Relaxed structures: P2/c ZnWO4(110) on Cmcm MgTi2O5(001)

2 cells of ZnWO4(110) on 4 of MgTi2O5(001), with [1-10] along [100]; the film is strained by +1.5% and −1.2% in the plane and −0.2% along its normal. The learned potential PET-MAD placed the film on the substrate, for up to three pairs of terminations. DFT then relaxed up to 6 Å on each side of the interface, with the rest of the substrate held and the rest of the film rigid, and the same atoms of each slab alone.

The strained slab of P2/c ZnWO4(110) alone (80 O, 20 W and 20 Zn atoms), relaxed in r2SCAN+rVV10:
120
Lattice="-7.4632 0 0 0 -9.7051 0 0 0 33.6" pbc="T T F"
O -1.948 -9.601 7.218
O -1.948 -4.748 7.218
O -3.141 -7.389 8.422
O -3.141 -2.536 8.422
W -2.165 -8.897 8.74
W -2.165 -4.044 8.74
O -0.427 -8.221 9.074
O -4.136 -4.899 9.115
O -0.427 -3.368 9.074
O -4.136 -0.046 9.115
Zn -5.9 -8.89 9.303
Zn -5.9 -4.037 9.303
O -5.46 -7.111 9.917
O -1.914 -5.595 9.936
O -5.46 -2.259 9.917
O -1.914 -0.743 9.936
W -3.763 -6.495 10.191
W -3.763 -1.643 10.191
Zn -0.272 -6.625 10.3
Zn -0.272 -1.773 10.3
O -2.836 -7.985 10.811
O -2.836 -3.133 10.811
O -6.659 -4.932 10.928
O -6.659 -0.079 10.928
O -3.963 -5.769 11.842
O -3.963 -0.916 11.842
O -0.245 -7.5 12.062
O -0.245 -2.647 12.062
Zn -2.964 -9.014 12.503
Zn -2.964 -4.162 12.503
W -6.691 -9.035 12.579
W -6.691 -4.182 12.579
O -5.103 -8.25 12.746
O -5.103 -3.398 12.746
O -1.174 -5.083 12.8
O -1.174 -0.23 12.8
O -2.509 -7.352 13.636
O -6.409 -5.709 13.621
O -2.509 -2.499 13.636
O -6.409 -0.856 13.621
Zn -4.599 -6.6 13.848
Zn -4.599 -1.747 13.848
W -0.899 -6.621 13.852
W -0.899 -1.769 13.852
O -7.347 -8.154 14.367
O -7.347 -3.301 14.367
O -3.605 -4.933 14.517
O -3.605 -0.08 14.517
O -0.989 -5.888 15.493
O -0.989 -1.036 15.493
O -4.707 -7.515 15.644
O -4.707 -2.663 15.644
Zn -7.46 -9.075 16.163
W -3.694 -9.051 16.157
Zn -7.46 -4.222 16.163
W -3.694 -4.198 16.157
O -2.082 -8.323 16.372
O -5.647 -5.108 16.389
O -2.082 -3.471 16.372
O -5.647 -0.256 16.389
O -6.974 -7.375 17.236
O -3.411 -5.732 17.221
O -6.974 -2.522 17.236
O -3.411 -0.879 17.221
Zn -1.602 -6.623 17.447
Zn -1.602 -1.77 17.447
W -5.365 -6.644 17.452
W -5.365 -1.792 17.452
O -4.35 -8.177 17.966
O -4.35 -3.324 17.966
O -0.607 -4.956 18.117
O -0.607 -0.103 18.117
O -5.455 -5.912 19.093
O -5.455 -1.059 19.093
O -1.709 -7.538 19.243
O -1.709 -2.686 19.243
Zn -4.462 -9.098 19.763
W -0.697 -9.074 19.757
Zn -4.462 -4.245 19.763
W -0.697 -4.221 19.757
O -6.548 -8.346 19.972
O -2.65 -5.131 19.989
O -6.548 -3.494 19.972
O -2.65 -0.279 19.989
O -0.42 -5.758 20.805
O -0.42 -0.905 20.805
O -3.952 -7.439 20.855
O -3.952 -2.587 20.855
W -2.364 -6.66 21.028
W -2.364 -1.808 21.028
Zn -6.09 -6.687 21.107
Zn -6.09 -1.835 21.107
O -1.349 -8.194 21.547
O -1.349 -3.341 21.547
O -5.102 -5.068 21.76
O -5.102 -0.215 21.76
O -2.39 -5.91 22.681
O -2.39 -1.058 22.681
O -6.223 -7.711 22.794
O -6.223 -2.858 22.794
Zn -1.325 -9.072 23.306
Zn -1.325 -4.22 23.306
W -5.29 -9.203 23.417
W -5.29 -4.351 23.417
O -3.592 -8.588 23.687
O -7.146 -5.253 23.67
O -3.592 -3.736 23.687
O -7.146 -0.401 23.67
Zn -3.161 -6.806 24.288
Zn -3.161 -1.954 24.288
O -1.179 -7.489 24.528
O -4.914 -5.944 24.49
O -1.179 -2.636 24.528
O -4.914 -1.091 24.49
W -6.909 -6.803 24.857
W -6.909 -1.95 24.857
O -5.922 -8.305 25.175
O -5.922 -3.452 25.175
O -7.131 -6.097 26.379
O -7.131 -1.244 26.379
